Relaxed structures: Pmmn CuTe(001) on Fm-3m Cu(111)

6 cells of CuTe(001) on 14 of Cu(111), with [1-10] along [10-1]; the film is strained by +3.0% and −1.8% in the plane and −0.8% along its normal. The learned potential PET-MAD placed the film on the substrate, for up to three pairs of terminations. DFT then relaxed up to 6 Å on each side of the interface, with the rest of the substrate held and the rest of the film rigid, and the same atoms of each slab alone.

The interface (108 Cu and 24 Te atoms), relaxed in r2SCAN+rVV10:
132
Lattice="-5.0479 0 0 1.262 -15.3005 0 0 0 38.4" pbc="T T F"
Cu -2.523 -14.577 7.623
Cu 0.001 -14.577 7.623
Cu -3.785 -12.391 7.623
Cu -1.261 -12.391 7.623
Cu -2.523 -10.205 7.623
Cu 0.001 -10.205 7.623
Cu -3.785 -8.019 7.623
Cu -1.261 -8.019 7.623
Cu -2.523 -5.834 7.623
Cu 0.001 -5.834 7.623
Cu -3.785 -3.648 7.623
Cu -1.261 -3.648 7.623
Cu -2.523 -1.462 7.623
Cu 0.001 -1.462 7.623
Cu -3.786 -13.849 9.651
Cu -1.262 -13.849 9.651
Cu -2.524 -11.663 9.651
Cu 0 -11.663 9.651
Cu -3.786 -9.477 9.651
Cu -1.262 -9.477 9.651
Cu -2.524 -7.291 9.651
Cu 0 -7.291 9.651
Cu -3.786 -5.105 9.651
Cu -1.262 -5.105 9.651
Cu -2.524 -2.92 9.651
Cu 0 -2.92 9.651
Cu -3.786 -0.734 9.651
Cu -1.262 -0.734 9.651
Cu -3.781 -15.298 11.683
Cu -1.257 -15.298 11.683
Cu -2.519 -13.113 11.683
Cu 0.005 -13.113 11.683
Cu -3.781 -10.927 11.683
Cu -1.257 -10.927 11.683
Cu -2.519 -8.741 11.683
Cu 0.005 -8.741 11.683
Cu -3.781 -6.555 11.683
Cu -1.257 -6.555 11.683
Cu -2.519 -4.369 11.683
Cu 0.005 -4.369 11.683
Cu -3.781 -2.184 11.683
Cu -1.257 -2.184 11.683
Cu -2.517 -14.57 13.728
Cu 0.004 -14.57 13.723
Cu -3.781 -12.379 13.729
Cu -1.255 -12.382 13.721
Cu -2.517 -10.192 13.731
Cu 0.004 -10.19 13.735
Cu -3.781 -8.007 13.738
Cu -1.258 -8.006 13.73
Cu -2.519 -5.825 13.732
Cu 0.006 -5.82 13.735
Cu -3.784 -3.64 13.74
Cu -1.256 -3.634 13.732
Cu -2.518 -1.454 13.727
Cu 0.001 -1.456 13.735
Cu -3.78 -13.859 15.765
Cu -1.252 -13.852 15.769
Cu -2.51 -11.664 15.762
Cu 0.009 -11.663 15.777
Cu -3.774 -9.478 15.789
Cu -1.257 -9.468 15.793
Cu -2.516 -7.299 15.795
Cu 0.004 -7.29 15.783
Cu -3.772 -5.118 15.799
Cu -1.258 -5.1 15.774
Cu -2.519 -2.921 15.779
Cu 0.007 -2.923 15.81
Cu -3.779 -0.749 15.773
Cu -1.263 -0.739 15.789
Cu -2.518 -13.132 17.767
Cu 0.007 -13.133 17.791
Cu -3.766 -10.96 17.797
Cu -1.245 -10.947 17.786
Cu 0.006 -8.767 17.82
Cu -3.78 -6.577 17.827
Cu -1.267 -6.571 17.803
Cu -2.515 -4.385 17.818
Cu 0.02 -4.389 17.81
Cu -3.779 -2.2 17.841
Cu -1.254 -2.192 17.823
Cu -2.531 -0.004 17.801
Cu -0.004 -0.018 17.785
Cu -2.516 -8.762 17.853
Te -3.787 -7.987 20.205
Te -0.618 -5.444 20.219
Te -2.487 -2.896 20.198
Te -1.897 -10.545 20.263
Te -4.364 -0.326 20.263
Te 0.024 -13.083 20.359
Cu -0.31 -9.234 21.896
Cu -2.196 -6.72 21.892
Cu -4.08 -4.156 21.888
Cu -0.904 -1.646 21.888
Cu -1.532 -14.401 21.953
Cu -3.472 -11.767 21.955
Cu 0.998 -14.402 22.497
Cu -0.955 -11.766 22.504
Cu -2.831 -9.237 22.48
Cu 0.326 -6.687 22.462
Cu -1.552 -4.179 22.462
Cu -3.43 -1.643 22.473
Te -3.135 -5.435 24.041
Te 0.024 -2.898 24.048
Te -2.502 -13.088 24.063
Te 0.633 -10.494 24.07
Te -1.243 -7.972 24.051
Te -1.85 -0.379 24.062
Te 0.023 -13.082 27.212
Te -1.87 -10.533 27.212
Te -3.763 -7.982 27.212
Te -0.608 -5.432 27.212
Te -2.501 -2.882 27.212
Te -4.394 -0.332 27.212
Cu -1.556 -14.352 28.835
Cu -3.449 -11.802 28.835
Cu -0.294 -9.252 28.835
Cu -2.187 -6.702 28.835
Cu -4.08 -4.152 28.835
Cu -0.925 -1.602 28.835
Cu 0.965 -14.361 29.389
Cu -0.928 -11.811 29.389
Cu -2.821 -9.261 29.389
Cu 0.334 -6.711 29.389
Cu -1.559 -4.161 29.389
Cu -3.452 -1.611 29.389
Te -2.504 -13.089 31.021
Te 0.651 -10.539 31.021
Te -1.242 -7.989 31.021
Te -3.135 -5.439 31.021
Te 0.02 -2.889 31.021
Te -1.873 -0.339 31.021

The strained slab of Pmmn CuTe(001) alone (24 Cu and 24 Te atoms), relaxed in r2SCAN+rVV10:
48
Lattice="-5.0479 0 0 1.262 -15.3005 0 0 0 24" pbc="T T F"
Te 0.025 -13.083 6.623
Te -1.868 -10.533 6.623
Te -3.761 -7.983 6.623
Te -0.606 -5.433 6.623
Te -2.499 -2.883 6.623
Te -4.392 -0.333 6.623
Cu -1.553 -14.357 8.248
Cu -3.446 -11.807 8.248
Cu -0.291 -9.257 8.248
Cu -2.184 -6.707 8.248
Cu -4.077 -4.157 8.248
Cu -0.922 -1.607 8.248
Cu 0.971 -14.357 8.807
Cu -0.922 -11.807 8.807
Cu -2.815 -9.257 8.807
Cu 0.34 -6.706 8.807
Cu -1.553 -4.156 8.807
Cu -3.446 -1.606 8.807
Te -2.498 -13.083 10.421
Te 0.657 -10.533 10.421
Te -1.236 -7.982 10.421
Te -3.129 -5.432 10.421
Te 0.026 -2.882 10.421
Te -1.867 -0.332 10.421
Te 0.028 -13.082 13.512
Te -1.865 -10.532 13.512
Te -3.758 -7.982 13.512
Te -0.603 -5.431 13.512
Te -2.496 -2.881 13.512
Te -4.389 -0.331 13.512
Cu -1.551 -14.352 15.135
Cu -3.444 -11.802 15.135
Cu -0.289 -9.252 15.135
Cu -2.182 -6.701 15.135
Cu -4.075 -4.151 15.135
Cu -0.92 -1.601 15.135
Cu 0.97 -14.361 15.689
Cu -0.923 -11.81 15.689
Cu -2.816 -9.26 15.689
Cu 0.339 -6.71 15.689
Cu -1.554 -4.16 15.689
Cu -3.447 -1.61 15.689
Te -2.499 -13.089 17.321
Te 0.656 -10.539 17.321
Te -1.237 -7.988 17.321
Te -3.13 -5.438 17.321
Te 0.025 -2.888 17.321
Te -1.868 -0.338 17.321
